Relaxed structures: Fm-3m MgSe(100) on Fd-3m Ge(100)

5 cells of MgSe(100) on 5 of Ge(100), with [03-1] along [01-3]; the film is strained by +3.8% and +3.8% in the plane and −1.9% along its normal. The learned potential PET-MAD placed the film on the substrate, for up to three pairs of terminations. DFT then relaxed up to 6 Å on each side of the interface, with the rest of the substrate held and the rest of the film rigid, and the same atoms of each slab alone.

The interface (80 Ge, 10 H, 35 Mg and 35 Se atoms), relaxed in r2SCAN+rVV10:
160
Lattice="4.0008 8.0016 0 -8.0016 4.0008 0 0 0 53.76" pbc="T T F"
H -2.807 2.016 6.516
H -1.188 2.007 6.521
H -6.807 6.016 6.516
H -5.189 6.008 6.521
H -2.807 6.016 6.516
H -1.188 6.008 6.521
H 1.194 6.016 6.516
H 2.812 6.008 6.521
H -2.807 10.017 6.516
H -1.188 10.009 6.521
Ge -3.996 2.009 7.46
Ge 0.005 2.009 7.46
Ge -3.996 6.01 7.46
Ge 0.005 6.01 7.46
Ge -3.996 10.011 7.46
Ge 0.003 0.008 8.837
Ge -3.997 4.009 8.837
Ge 0.003 4.009 8.837
Ge -3.997 8.01 8.837
Ge 0.003 8.01 8.837
Ge -5.998 4.005 10.246
Ge -1.997 4.005 10.246
Ge 2.004 4.005 10.246
Ge -1.997 8.006 10.246
Ge 2.004 8.006 10.246
Ge -1.999 2.005 11.667
Ge -6 6.005 11.667
Ge -1.999 6.005 11.667
Ge 2.001 6.005 11.667
Ge -2 10.006 11.667
Ge -4.001 2 13.084
Ge 0 2 13.084
Ge -4.001 6.001 13.084
Ge 0 6.001 13.084
Ge -4.001 10.002 13.084
Ge 0 0 14.499
Ge -4.001 4.001 14.499
Ge 0 4.001 14.499
Ge -4.001 8.002 14.499
Ge 0 8.002 14.499
Ge -6.001 4.001 15.913
Ge -2 4.001 15.913
Ge 2 4.001 15.913
Ge -2 8.002 15.913
Ge 2 8.002 15.913
Ge -2 2 17.328
Ge -6.001 6.001 17.328
Ge -2 6.001 17.328
Ge 2 6.001 17.328
Ge -2 10.002 17.328
Ge -4.001 2 18.742
Ge 0 2 18.742
Ge -4.001 6.001 18.742
Ge 0 6.001 18.742
Ge -4.001 10.002 18.742
Ge 0 0 20.157
Ge -4.001 4.001 20.157
Ge 0 4.001 20.157
Ge -4.001 8.002 20.157
Ge 0 8.002 20.157
Ge -6.001 4.001 21.571
Ge -2 4.001 21.571
Ge 2 4.001 21.571
Ge -2 8.002 21.571
Ge 2 8.002 21.571
Ge -2 2 22.986
Ge -6.001 6.001 22.986
Ge -2 6.001 22.986
Ge 2 6.001 22.986
Ge -2 10.002 22.986
Ge -0.004 1.888 24.377
Ge -4.008 2.034 24.402
Ge -0.006 5.981 24.393
Ge -3.989 6.102 24.386
Ge -3.991 9.995 24.436
Ge 0.013 3.896 25.691
Ge -4.008 4.116 25.742
Ge -0.001 8.01 25.798
Ge 3.974 7.947 25.912
Ge -3.973 8.037 25.927
Ge -1.982 3.931 27.087
Ge 1.92 3.977 27.194
Ge -5.961 4.084 27.268
Ge 1.928 7.954 27.3
Ge -1.926 8.027 27.415
Ge -1.121 5.876 28.354
Ge -0.95 10.14 28.425
Ge -2.433 2.05 28.559
Ge 1.392 5.891 28.604
Ge -5.501 6.069 28.636
Se -1.705 5.543 30.842
Se 0.77 2.217 30.893
Se -5.114 2.935 30.9
Mg -4.34 6.042 31.025
Mg -1.918 2.521 31.072
Mg 1.37 5.142 31.121
Se -3.974 8.707 31.132
Mg -1.253 8.244 31.221
Mg -3.763 11.453 31.216
Se 1.531 7.885 31.31
Mg 0.828 2.243 33.698
Se -2.045 2.752 33.722
Se -4.404 5.786 33.701
Mg -4.02 8.656 33.745
Mg -4.834 3.029 33.751
Se 1.132 4.978 33.769
Mg -1.612 5.444 33.786
Mg 1.561 7.86 33.832
Se -1.246 8.226 33.836
Se -3.588 11.498 33.827
Se 0.768 2.249 36.449
Mg -2.033 2.649 36.449
Se -4.833 3.049 36.449
Mg 1.168 5.049 36.449
Se -1.633 5.449 36.449
Mg -4.433 5.849 36.449
Se 1.568 7.85 36.449
Mg -1.233 8.25 36.449
Se -4.033 8.65 36.449
Mg -3.633 11.45 36.449
Mg 0.768 2.249 39.124
Se -2.033 2.649 39.124
Mg -4.833 3.049 39.124
Se 1.168 5.049 39.124
Mg -1.633 5.449 39.124
Se -4.433 5.849 39.124
Mg 1.568 7.85 39.124
Se -1.233 8.25 39.124
Mg -4.033 8.65 39.124
Se -3.633 11.45 39.124
Se 0.768 2.249 41.798
Mg -2.033 2.649 41.798
Se -4.833 3.049 41.798
Mg 1.168 5.049 41.798
Se -1.633 5.449 41.798
Mg -4.433 5.849 41.798
Se 1.568 7.85 41.798
Mg -1.233 8.25 41.798
Se -4.033 8.65 41.798
Mg -3.633 11.45 41.798
Se -2.032 2.645 44.438
Se 1.168 5.045 44.438
Se -4.433 5.845 44.438
Se -1.232 8.246 44.438
Se -3.633 11.446 44.438
Mg 0.779 2.253 44.525
Mg -4.822 3.053 44.525
Mg -1.621 5.454 44.525
Mg 1.58 7.854 44.525
Mg -4.021 8.655 44.525
Mg -2.025 2.654 47.021
Mg 1.175 5.055 47.021
Mg -4.426 5.855 47.021
Mg -1.225 8.255 47.021
Mg -3.626 11.456 47.021
Se 0.771 2.247 47.216
Se -4.831 3.047 47.216
Se -1.63 5.447 47.216
Se 1.571 7.848 47.216
Se -4.03 8.648 47.216

The strained slab of Fm-3m MgSe(100) alone (35 Mg and 35 Se atoms), relaxed in r2SCAN+rVV10:
70
Lattice="4.0008 8.0016 0 -8.0016 4.0008 0 0 0 30.24" pbc="T T F"
Se 0.744 2.24 7.027
Se -4.857 3.041 7.027
Se -1.657 5.441 7.027
Se 1.544 7.841 7.027
Se -4.057 8.642 7.027
Mg -2.055 2.644 7.222
Mg 1.145 5.045 7.222
Mg -4.456 5.845 7.222
Mg -1.255 8.245 7.222
Mg -3.656 11.446 7.222
Mg 0.748 2.242 9.72
Mg -4.853 3.043 9.72
Mg -1.652 5.443 9.72
Mg 1.548 7.844 9.72
Mg -4.053 8.644 9.72
Se -2.057 2.639 9.806
Se 1.144 5.039 9.806
Se -4.457 5.839 9.806
Se -1.256 8.24 9.806
Se -3.657 11.441 9.806
Se 0.743 2.242 12.446
Mg -2.057 2.643 12.446
Se -4.858 3.043 12.446
Mg 1.143 5.043 12.446
Se -1.657 5.443 12.446
Mg -4.458 5.843 12.446
Se 1.543 7.844 12.446
Mg -1.257 8.244 12.446
Se -4.058 8.644 12.446
Mg -3.658 11.444 12.446
Mg 0.743 2.242 15.12
Se -2.057 2.643 15.12
Mg -4.858 3.043 15.12
Se 1.143 5.043 15.12
Mg -1.657 5.443 15.12
Se -4.458 5.843 15.12
Mg 1.543 7.844 15.12
Se -1.257 8.244 15.12
Mg -4.058 8.644 15.12
Se -3.658 11.444 15.12
Se 0.743 2.242 17.794
Mg -2.057 2.643 17.794
Se -4.858 3.043 17.794
Mg 1.143 5.043 17.794
Se -1.657 5.443 17.794
Mg -4.458 5.843 17.794
Se 1.543 7.844 17.794
Mg -1.257 8.244 17.794
Se -4.058 8.644 17.794
Mg -3.658 11.444 17.794
Se -2.057 2.639 20.435
Se 1.144 5.039 20.435
Se -4.457 5.839 20.435
Se -1.257 8.24 20.435
Se -3.657 11.44 20.435
Mg 0.755 2.247 20.521
Mg -4.846 3.047 20.521
Mg -1.645 5.448 20.521
Mg 1.555 7.848 20.521
Mg -4.046 8.648 20.521
Mg -2.05 2.648 23.018
Mg 1.151 5.048 23.018
Mg -4.45 5.849 23.018
Mg -1.25 8.249 23.018
Mg -3.65 11.45 23.018
Se 0.746 2.24 23.213
Se -4.855 3.041 23.213
Se -1.654 5.441 23.213
Se 1.546 7.842 23.213
Se -4.055 8.642 23.213
